Relaxed point defects in GeSi (F-43m)

Each is one defect in a periodic cell, named by the atoms that it adds and removes. Nearby atoms may have rearranged, and its site needn't be the most stable one. Unless it was free, the lattice is the bulk crystal's, which may come from another functional.

Rh in place of one Ge atom (Ge26RhSi27, charge -1), relaxed in r2SCAN:
54
Lattice="-8.3177 0 8.3177 0 8.3177 8.3177 -8.3177 8.3177 0" pbc="T T T"
Ge -2.739 0.039 2.739
Ge -8.335 5.614 2.731
Ge -2.744 5.474 2.751
Ge -8.263 11.032 2.779
Ge -5.451 8.274 2.867
Si -4.158 4.135 4.16
Si -6.909 6.904 4.186
Si -9.691 9.709 4.18
Ge -2.855 8.278 5.461
Ge -5.581 0.041 5.576
Ge -5.565 5.474 5.574
Ge -8.307 8.299 5.556
Ge -11.075 11.096 5.563
Si -6.951 4.066 6.947
Si -9.694 6.912 6.942
Si -4.178 6.907 6.915
Si -12.46 9.707 6.946
Si -6.934 9.712 6.938
Si -9.703 12.512 6.932
Rh -8.323 0.272 8.314
Ge -8.318 5.489 8.316
Ge -13.909 5.617 8.301
Ge -2.722 5.615 8.334
Ge -11.08 8.299 8.329
Ge -5.554 8.298 8.31
Ge -8.316 11.113 8.319
Ge -13.87 11.024 8.372
Si -9.544 15.428 9.568
Si -9.684 4.067 9.686
Si -12.451 6.904 9.725
Si -6.942 6.91 9.693
Si -9.698 9.713 9.7
Si -4.173 9.712 9.686
Si -12.462 12.498 9.701
Si -6.932 12.518 9.705
Si -15.179 9.487 9.796
Ge -8.325 8.299 11.08
Ge -11.084 11.102 11.087
Ge -5.56 11.098 11.072
Ge -13.854 13.868 11.099
Si -9.719 6.907 12.455
Si -12.471 9.734 12.482
Si -6.948 9.716 12.458
Si -15.249 12.502 12.498
Si -9.702 12.512 12.452
Si -12.479 15.279 12.474
Ge -8.382 11.048 13.846
Ge -8.301 5.613 13.91
Ge -13.864 11.103 13.871
Ge -11.102 13.874 13.851
Si -9.784 9.542 15.151
Si -12.496 12.51 15.253
Si -15.393 15.43 15.401
Ge -11.096 11.043 16.573

Rh in place of one Ge atom (Ge26RhSi27, charge +1), relaxed in r2SCAN:
54
Lattice="-8.3177 0 8.3177 0 8.3177 8.3177 -8.3177 8.3177 0" pbc="T T T"
Ge -2.755 2.76 0.034
Ge -5.54 5.552 0.023
Ge -2.786 0.036 2.785
Ge -5.548 2.793 2.773
Ge -0.032 2.764 2.759
Ge -8.302 5.551 2.779
Ge -2.781 5.56 2.78
Si -4.157 4.17 4.158
Si -6.931 6.948 4.16
Si -9.706 9.711 4.177
Ge -5.532 0.036 5.532
Ge -2.77 2.792 5.545
Ge -5.538 5.559 5.534
Ge -0.02 5.553 5.538
Ge -8.318 8.32 5.55
Ge -5.548 11.082 5.548
Ge -8.286 2.76 5.563
Ge -11.079 5.536 5.558
Si -6.926 4.181 6.924
Si -9.698 6.935 6.935
Si -4.163 6.948 6.926
Si -12.456 9.711 6.928
Si -6.934 9.706 6.936
Si -9.697 12.478 6.936
Ge -5.558 2.765 8.281
Ge -8.317 5.545 8.319
Ge -2.779 5.552 8.293
Ge -11.085 8.317 8.316
Ge -5.547 8.319 8.318
Ge -8.319 11.089 8.319
Rh -8.312 16.564 8.323
Si -15.31 9.655 9.643
Si -9.709 4.179 9.711
Si -6.934 6.937 9.7
Si -12.474 6.95 9.708
Si -9.701 9.704 9.701
Si -4.178 9.713 9.708
Si -12.485 12.461 9.718
Si -6.938 12.479 9.7
Si -9.703 15.27 9.703
Ge -5.555 5.54 11.081
Ge -13.877 8.33 11.078
Ge -8.316 8.317 11.087
Ge -11.084 11.083 11.088
Si -9.708 6.95 12.474
Si -12.474 9.715 12.477
Si -6.929 9.711 12.46
Si -15.237 12.462 12.468
Si -9.712 12.46 12.489
Si -12.475 15.211 12.479
Ge -11.075 8.33 13.879
Si -12.466 12.459 15.24
Si -9.636 9.647 15.316
Si -15.251 15.271 15.25

Rh in place of one Ge atom (Ge26RhSi27, charge -3), relaxed in r2SCAN:
54
Lattice="-8.3177 0 8.3177 0 8.3177 8.3177 -8.3177 8.3177 0" pbc="T T T"
Si -6.921 6.922 4.122
Si -9.683 9.712 4.129
Si -4.161 4.153 4.157
Ge -8.31 8.302 5.529
Ge -11.103 11.05 5.536
Ge -5.552 5.54 5.554
Ge -8.299 13.871 5.595
Si -6.929 4.122 6.933
Si -9.705 6.925 6.932
Si -4.119 6.924 6.921
Si -6.919 9.7 6.921
Si -9.722 12.46 6.914
Si -12.512 9.709 6.954
Rh -8.315 0.164 8.319
Ge -8.316 5.521 8.318
Ge -11.109 8.302 8.326
Ge -5.526 8.303 8.311
Ge -8.318 11.079 8.317
Ge -11.031 13.877 8.342
Ge -5.604 13.878 8.288
Ge -13.858 11.095 8.391
Si -9.462 15.29 9.479
Si -9.704 4.123 9.704
Si -12.521 6.925 9.712
Si -6.928 6.927 9.706
Si -15.284 9.657 9.689
Si -9.715 9.701 9.715
Si -4.122 9.707 9.686
Si -12.458 12.508 9.704
Si -6.917 12.465 9.718
Ge -8.343 13.871 11.041
Ge -10.983 16.603 10.99
Ge -11.087 5.54 11.077
Ge -8.325 8.303 11.107
Ge -13.881 8.366 11.078
Ge -16.567 11.102 11.102
Ge -11.106 11.089 11.112
Ge -5.537 11.052 11.095
Ge -13.842 13.87 11.11
Si -9.717 6.921 12.509
Si -12.477 9.667 12.477
Si -6.949 9.709 12.508
Si -15.247 12.509 12.494
Si -9.699 12.501 12.466
Si -12.474 15.313 12.479
Ge -13.842 11.09 13.847
Ge -11.107 13.864 13.846
Ge -11.076 8.365 13.872
Ge -8.383 11.093 13.859
Ge -13.966 16.605 13.966
Si -9.667 9.649 15.268
Si -12.488 12.503 15.257
Si -15.49 15.29 15.472
Ge -11.087 11.086 16.565

Rh in place of one Ge atom (Ge26RhSi27, charge -2, atomic moments summing to 0.5 μB), relaxed in r2SCAN:
54
Lattice="-8.3177 0 8.3177 0 8.3177 8.3177 -8.3177 8.3177 0" pbc="T T T"
Ge -2.698 0.005 2.703
Ge -2.75 5.496 2.75
Ge -5.496 8.307 2.818
Si -4.154 4.135 4.154
Si -6.909 6.904 4.156
Si -9.68 9.706 4.155
Ge -8.302 8.294 5.542
Ge -11.081 11.07 5.549
Ge -5.608 0.005 5.608
Ge -5.556 5.493 5.563
Si -6.938 4.08 6.939
Si -9.693 6.909 6.933
Si -4.148 6.906 6.913
Si -12.477 9.704 6.948
Si -6.922 9.702 6.927
Si -9.705 12.487 6.922
Rh -8.316 0.239 8.309
Ge -8.312 5.495 8.315
Ge -11.088 8.292 8.323
Ge -5.535 8.294 8.305
Ge -8.314 11.09 8.316
Ge -11.026 13.909 8.338
Ge -13.855 11.052 8.382
Si -9.494 15.376 9.519
Si -9.688 4.081 9.69
Si -12.478 6.905 9.716
Si -6.929 6.91 9.694
Si -9.702 9.698 9.704
Si -4.146 9.706 9.68
Si -12.451 12.502 9.696
Si -6.922 12.491 9.706
Si -15.213 9.569 9.754
Ge -8.336 13.905 11.038
Ge -8.319 8.292 11.089
Ge -16.565 11.061 11.1
Ge -11.09 11.09 11.093
Ge -5.547 11.071 11.076
Ge -13.841 13.865 11.102
Si -9.695 12.504 12.45
Si -9.715 6.905 12.475
Si -12.471 9.7 12.475
Si -6.945 9.708 12.476
Si -15.246 12.504 12.495
Si -12.471 15.293 12.474
Ge -11.128 8.309 13.814
Ge -8.382 11.065 13.844
Ge -11.1 13.863 13.843
Ge -13.85 11.094 13.857
Ge -16.61 13.904 13.911
Si -9.738 9.595 15.189
Si -12.491 12.506 15.252
Si -15.439 15.372 15.435
Ge -11.092 11.06 16.562
Ge -13.915 13.908 16.607

Rh in place of one Ge atom (Ge26RhSi27, atomic moments summing to 0.5 μB), relaxed in r2SCAN:
54
Lattice="-8.3177 0 8.3177 0 8.3177 8.3177 -8.3177 8.3177 0" pbc="T T T"
Ge -2.758 0.032 2.76
Ge -2.759 5.516 2.763
Ge -8.314 5.572 2.757
Ge -5.505 8.303 2.805
Ge -8.305 11.054 2.765
Si -4.152 4.149 4.156
Si -6.914 6.922 4.166
Si -9.694 9.706 4.177
Ge -11.086 5.543 5.545
Ge -8.305 8.302 5.549
Ge -2.799 8.307 5.507
Ge -5.545 11.084 5.546
Ge -5.551 0.035 5.551
Ge -5.545 5.515 5.55
Ge -11.077 11.1 5.551
Si -6.934 4.121 6.929
Si -9.691 6.92 6.937
Si -4.159 6.924 6.916
Si -12.452 9.705 6.935
Si -6.931 9.704 6.936
Si -9.694 12.492 6.932
Rh -8.319 0.09 8.309
Ge -8.311 5.513 8.314
Ge -13.874 5.575 8.316
Ge -2.745 5.577 8.313
Ge -11.078 8.302 8.321
Ge -5.542 8.302 8.308
Ge -13.866 11.054 8.319
Ge -8.313 11.096 8.317
Ge -2.766 11.062 8.301
Si -9.616 15.336 9.639
Si -9.694 4.123 9.696
Si -12.462 6.923 9.713
Si -6.932 6.921 9.692
Si -15.233 9.579 9.717
Si -9.695 9.703 9.698
Si -4.169 9.707 9.692
Si -12.468 12.475 9.709
Si -6.93 12.494 9.699
Ge -8.315 8.303 11.08
Ge -11.081 11.085 11.086
Ge -5.547 11.1 11.077
Ge -13.86 13.859 11.086
Si -9.708 6.925 12.464
Si -12.472 9.715 12.474
Si -6.933 9.71 12.454
Si -15.238 12.476 12.478
Si -9.707 12.482 12.467
Si -12.473 15.24 12.474
Ge -8.313 5.575 13.878
Ge -8.328 11.064 13.855
Si -9.717 9.611 15.218
Si -12.479 12.479 15.24
Si -15.311 15.336 15.322
